Relaxed point defects in CdLi4Ge2TeSe6 (C2)

Each is one defect in a periodic cell, named by the atoms that it adds and removes. Nearby atoms may have rearranged, and its site needn't be the most stable one. Unless it was free, the lattice is the bulk crystal's, which may come from another functional.

Ge in place of one Cd atom (Cd3Ge9Li16Se24Te4, charge +2), loosely relaxed in r2SCAN:
56
Lattice="1.3459 5.9814 -9.1158 1.3459 -5.9814 -9.1158 -12.8958 0 0.0824" pbc="T T T"
Li -1.294 0.015 -16.942
Ge -5.079 0.114 -15.628
Se -0.599 -1.596 -15.144
Se -7.01 1.292 -15.048
Li -8.715 -0.233 -14.038
Te -4.415 -1.453 -13.62
Te -10.885 1.597 -13.457
Li -6.525 -3.263 -13.086
Li -0.148 -0.246 -13.086
Li -6.525 2.741 -13.056
Se -1.829 1.337 -12.168
Se -8.345 -1.816 -12.014
Ge -10.347 -2.908 -11.603
Ge -3.744 0.12 -11.61
Ge -10.103 3.188 -11.478
Se -5.649 -4.526 -11.124
Se 0.712 -1.586 -11.127
Se -5.656 1.41 -11.115
Se 0.82 4.602 -11.005
Li -1.279 -3.018 -10.463
Li -7.639 0.024 -10.371
Li -1.279 3.062 -10.44
Se -3.073 -1.33 -9.852
Se -3.118 4.662 -9.883
Se -9.733 -4.492 -9.754
Se -9.528 1.689 -9.767
Ge 1.345 -5.907 -9.12
Cd -5.106 -2.869 -9.087
Cd 1.346 0.101 -9.127
Cd -5.103 3.064 -9.086
Se -0.463 -4.5 -8.39
Se -0.672 1.686 -8.396
Se -7.13 -1.332 -8.309
Se -7.081 4.658 -8.279
Li -2.563 0.024 -7.788
Li -8.92 -3.01 -7.677
Li -8.917 3.058 -7.719
Se -11.019 4.608 -7.156
Se -4.557 -4.52 -7.041
Se -10.914 -1.575 -7.032
Se -4.544 1.416 -7.05
Ge -0.098 3.18 -6.678
Ge -6.45 0.118 -6.55
Ge 0.154 -2.904 -6.541
Se -1.85 -1.813 -6.141
Se -8.363 1.336 -5.99
Li -3.671 -3.268 -5.073
Li -10.046 -0.246 -5.064
Li -3.673 2.739 -5.101
Te 0.687 1.591 -4.695
Te -5.78 -1.454 -4.541
Li -1.488 -0.23 -4.111
Se -3.189 1.299 -3.105
Se -9.593 -1.594 -3.005
Ge -5.122 0.116 -2.531
Li -8.915 0.024 -1.208

Cd in place of one Li atom (Cd9Ge16Li31Se48Te8, charge +1), loosely relaxed in r2SCAN:
112
Lattice="11.5499 0 9.0333 1.3459 11.9629 -9.1158 -1.3459 11.9629 9.1158" pbc="T T T"
Se 1.891 10.389 -7.092
Li 2.782 11.714 -5.139
Te 0.812 7.573 -4.6
Se 3.259 10.306 -3.112
Se 3.257 16.284 -3.111
Ge 7.79 12.075 -2.585
Ge 1.361 9.118 -2.5
Ge 1.35 15.078 -2.545
Se 5.893 13.385 -2.071
Li 3.912 5.998 -1.337
Li 3.897 11.989 -1.338
Li 3.89 17.962 -1.346
Se 2.027 7.638 -0.778
Se 8.46 10.629 -0.83
Se 2.009 13.624 -0.788
Se 2.016 19.609 -0.793
Cd 6.431 9.085 -0.056
Cd 6.44 15.039 -0.036
Cd 0.02 6.135 0.095
Se 4.421 4.642 0.745
Se 4.421 10.635 0.749
Se 10.865 13.608 0.721
Se 4.439 16.616 0.74
Li 2.552 3.001 1.315
Li 2.551 8.999 1.318
Li 8.982 11.969 1.266
Li 2.557 14.976 1.298
Li 2.551 20.951 1.298
Se 0.555 4.395 2.046
Se 6.982 7.4 1.965
Se 0.543 10.401 2.021
Se 6.997 13.382 1.99
Se 0.547 16.393 2.022
Se 7.007 19.365 1.977
Ge 11.525 9.106 2.419
Ge 5.079 6.104 2.49
Ge 5.085 12.094 2.5
Ge 11.531 15.07 2.47
Ge 5.11 18.062 2.498
Se 9.634 10.296 3.05
Se 9.628 16.282 3.032
Se 3.185 1.325 3.08
Se 3.179 7.309 3.079
Se 3.183 13.304 3.073
Se 3.21 19.281 3.067
Li 7.852 2.693 3.945
Li 7.827 8.765 3.872
Li 7.89 14.698 3.938
Li 7.892 20.679 3.932
Li 1.436 5.729 3.99
Li 1.453 11.709 3.969
Li 1.525 17.658 3.952
Te 5.768 4.518 4.495
Te 5.747 10.521 4.514
Te 12.22 13.5 4.48
Te 5.774 16.491 4.515
Te 5.775 22.47 4.517
Li 3.643 2.73 5.101
Cd 10.184 5.81 5.068
Li 3.642 8.724 5.092
Li 10.111 11.724 5.054
Li 3.669 14.702 5.092
Li 10.097 17.694 5.051
Li 3.666 20.684 5.094
Se 8.273 7.402 5.947
Se 8.351 1.32 5.959
Se 1.905 10.31 5.996
Se 8.363 13.289 5.959
Se 1.914 16.292 6.001
Se 8.356 19.274 5.956
Ge 6.403 6.065 6.527
Ge 6.455 12.086 6.524
Ge 6.45 18.069 6.524
Ge 0.003 9.099 6.567
Ge 0.04 15.047 6.572
Se 4.543 7.408 7.042
Se 10.989 10.394 7.003
Se 4.548 13.379 7.037
Se 10.989 16.372 6.997
Se 4.544 19.365 7.043
Se 11.002 4.351 7.129
Li 8.994 14.974 7.719
Li 8.987 20.951 7.72
Li 8.937 2.957 7.75
Li 9.01 9.014 7.772
Li 2.564 11.971 7.769
Se 7.113 4.651 8.282
Se 7.111 10.628 8.279
Se 0.675 13.609 8.336
Se 7.107 16.604 8.273
Cd 11.532 0.101 9.027
Cd 11.548 12.073 9.034
Cd 11.547 18.055 8.998
Cd 5.099 9.078 9.085
Cd 5.089 15.052 9.061
Se 9.515 7.651 9.84
Se 9.523 13.632 9.828
Se 9.519 19.589 9.813
Se 3.081 10.629 9.863
Li 7.616 17.974 10.334
Li 7.647 5.995 10.382
Li 7.638 11.976 10.376
Se 5.64 13.38 11.09
Ge 10.188 9.11 11.593
Ge 3.741 12.077 11.623
Ge 10.236 15.056 11.578
Se 8.263 16.257 12.12
Se 8.281 10.315 12.154
Te 10.868 7.525 13.592
Te 10.864 13.502 13.603
Li 8.74 11.697 14.183
Se 9.644 10.389 16.123

One interstitial Li atom (Cd8Ge16Li33Se48Te8, charge +1), relaxed in r2SCAN:
113
Lattice="11.5499 0 9.0333 1.3459 11.9629 -9.1158 -1.3459 11.9629 9.1158" pbc="T T T"
Se 1.901 10.393 -7.099
Li 2.793 11.718 -5.161
Te 0.685 7.494 -4.606
Te 0.674 13.493 -4.543
Se 3.288 10.302 -3.141
Se 3.259 16.294 -3.117
Ge 1.395 9.075 -2.647
Ge 7.807 12.087 -2.585
Ge 1.352 15.093 -2.553
Se 5.907 13.397 -2.071
Li 3.925 11.985 -1.354
Li 3.903 6 -1.325
Li 3.905 17.962 -1.339
Se 1.966 7.651 -0.782
Se 8.477 10.636 -0.829
Se 2.055 13.638 -0.798
Se 2.026 19.604 -0.78
Cd 6.469 9.074 -0.046
Cd 6.455 15.057 -0.036
Se 4.453 10.651 0.739
Se 10.874 13.617 0.716
Se 4.44 16.616 0.748
Se 4.421 4.652 0.756
Li 2.567 2.99 1.299
Li 8.993 11.975 1.274
Li 2.565 14.983 1.311
Li 2.556 20.951 1.311
Li 2.674 9.005 1.369
Se 7.001 7.402 1.984
Se 0.521 10.381 2.005
Se 7.009 13.396 1.996
Se 0.551 16.377 2.013
Se 7.008 19.373 1.982
Se 0.568 4.369 2.068
Ge 11.541 9.109 2.434
Ge 5.104 6.098 2.503
Ge 5.107 12.098 2.508
Ge 11.527 15.053 2.477
Ge 5.109 18.064 2.502
Se 9.646 16.301 3.032
Se 3.186 1.337 3.082
Se 3.197 7.309 3.095
Se 9.646 10.304 3.054
Se 3.192 13.298 3.07
Se 3.204 19.275 3.072
Li 7.89 2.741 3.934
Li 7.885 8.722 3.923
Li 7.902 14.713 3.943
Li 1.461 5.731 3.982
Li 1.463 11.715 3.962
Li 1.475 17.676 3.956
Li 7.855 20.673 3.954
Te 5.78 4.533 4.516
Te 5.779 10.511 4.516
Te -0.665 13.493 4.543
Te 5.779 16.491 4.517
Te 5.779 22.488 4.516
Te -0.674 7.495 4.606
Li 3.662 2.746 5.097
Li 10.091 5.735 5.051
Li 3.667 8.727 5.109
Li 10.088 11.719 5.07
Li 3.649 14.718 5.09
Li 10.078 17.682 5.076
Li 3.696 20.679 5.078
Se 8.35 7.309 5.941
Se 8.361 1.338 5.955
Se 1.901 10.304 5.982
Se 8.355 13.297 5.967
Se 1.902 16.302 6.005
Se 8.345 19.275 5.965
Ge 6.446 6.095 6.533
Ge 6.442 12.095 6.529
Ge 6.441 18.063 6.533
Ge 0.009 9.107 6.603
Ge 0.024 15.051 6.559
Se 10.983 4.373 6.964
Se 4.549 7.404 7.047
Se 11.025 10.381 7.026
Se 4.54 13.398 7.036
Se 10.998 16.379 7.017
Se 4.541 19.376 7.049
Li 8.985 2.991 7.737
Li 8.875 9.001 7.671
Li 8.985 14.985 7.723
Li 8.995 20.952 7.724
Li 2.557 11.975 7.761
Se 7.126 4.647 8.282
Se 7.094 10.645 8.299
Se 0.674 13.612 8.322
Se 7.106 16.611 8.288
Cd 11.547 0.109 9.034
Cd 11.548 5.891 9.036
Li 11.546 8.998 9.033
Cd 11.544 12.214 9.032
Cd 11.547 18.061 9.034
Cd 5.074 9.074 9.081
Cd 5.088 15.057 9.071
Se 9.582 7.654 9.821
Se 9.49 13.644 9.836
Se 9.521 19.609 9.818
Se 3.07 10.641 9.866
Li 7.647 5.998 10.361
Li 7.626 11.984 10.389
Li 7.646 17.961 10.374
Se 5.642 13.395 11.102
Ge 3.743 12.09 11.62
Ge 10.197 15.096 11.589
Ge 10.155 9.078 11.685
Se 8.258 10.302 12.178
Se 8.288 16.294 12.154
Li 8.759 11.724 14.193
Se 9.648 10.396 16.13

Li in place of one Cd atom (Cd7Ge16Li33Se48Te8, charge -1), relaxed in r2SCAN:
112
Lattice="11.5499 0 9.0333 1.3459 11.9629 -9.1158 -1.3459 11.9629 9.1158" pbc="T T T"
Se 1.84 10.427 -7.153
Li 2.756 11.669 -5.197
Se 3.243 10.31 -3.126
Se 3.249 16.282 -3.121
Ge 7.813 12.089 -2.58
Ge 1.34 15.068 -2.558
Ge 1.348 9.09 -2.544
Se 5.895 13.378 -2.065
Li 3.889 11.978 -1.35
Li 3.886 5.998 -1.347
Li 3.884 17.954 -1.346
Se 2.009 7.644 -0.78
Se 8.487 10.634 -0.829
Se 2.01 13.623 -0.791
Se 2.016 19.599 -0.807
Li 0.001 0.115 0.002
Cd 6.458 9.086 -0.043
Cd 6.469 15.05 -0.033
Se 10.948 13.605 0.709
Se 4.406 4.644 0.752
Se 4.425 10.633 0.754
Se 4.438 16.607 0.751
Li 2.497 2.979 1.272
Li 2.544 8.99 1.307
Li 9.071 12.007 1.267
Li 2.544 14.969 1.303
Li 2.474 20.969 1.302
Se 0.53 4.424 2.037
Se 7.005 7.398 1.981
Se 0.552 10.397 2.028
Se 7.016 13.37 1.99
Se 0.549 16.378 2.023
Se 7.005 19.367 1.984
Ge 11.51 15.07 2.424
Ge 5.094 6.1 2.499
Ge 11.568 9.117 2.464
Ge 5.098 12.087 2.511
Ge 5.093 18.071 2.505
Se 9.636 10.295 3.041
Se 3.184 1.33 3.09
Se 3.196 7.318 3.083
Se 3.191 13.296 3.082
Se 9.636 16.309 3.057
Se 3.19 19.287 3.072
Li 7.898 2.734 3.929
Li 7.9 8.721 3.929
Li 7.902 14.71 3.927
Li 7.9 20.691 3.935
Li 1.44 5.73 3.969
Li 1.431 11.717 3.988
Li 1.431 17.707 3.969
Te 5.774 4.527 4.519
Te 12.211 7.518 4.483
Te 5.774 10.507 4.519
Te 12.22 13.518 4.454
Te 5.772 16.493 4.519
Te 5.774 22.479 4.518
Te -0.66 7.516 4.556
Te -0.673 13.518 4.584
Li 10.119 11.719 5.047
Li 3.653 2.737 5.104
Li 10.112 5.732 5.067
Li 3.651 8.724 5.107
Li 3.647 14.713 5.107
Li 10.119 17.711 5.065
Li 3.65 20.693 5.099
Se 8.367 1.331 5.947
Se 8.356 7.319 5.957
Se 1.915 10.297 5.998
Se 8.358 13.297 5.957
Se 1.914 16.312 5.981
Se 8.36 19.29 5.966
Ge 6.455 6.101 6.538
Ge 6.451 12.089 6.526
Ge 6.455 18.074 6.531
Ge -0.018 9.119 6.573
Ge 0.04 15.073 6.612
Se 11.016 4.421 6.996
Se 10.995 10.396 7.005
Se 4.531 13.37 7.042
Se 10.997 16.378 7.01
Se 4.541 19.365 7.048
Se 4.542 7.396 7.051
Li 9.004 8.993 7.729
Li 9.004 14.972 7.734
Li 9.075 20.974 7.734
Li 9.053 2.977 7.766
Li 2.477 12.01 7.77
Se 7.142 4.644 8.284
Se 7.121 10.634 8.281
Se 0.601 13.608 8.327
Se 7.109 16.609 8.283
Cd 11.546 6.069 9.033
Cd 11.547 12.064 9.034
Cd 11.548 18.07 9.033
Cd 5.086 9.085 9.075
Cd 5.077 15.05 9.065
Se 9.535 7.645 9.816
Se 9.535 13.621 9.826
Se 9.531 19.599 9.841
Se 3.058 10.632 9.862
Li 7.662 5.995 10.384
Li 7.658 11.975 10.386
Li 7.666 17.953 10.382
Se 5.651 13.379 11.096
Ge 10.2 9.089 11.582
Ge 3.736 12.085 11.614
Ge 10.207 15.065 11.592
Se 8.306 10.31 12.166
Se 8.301 16.282 12.16
Li 8.794 11.67 14.233
Se 9.709 10.427 16.187
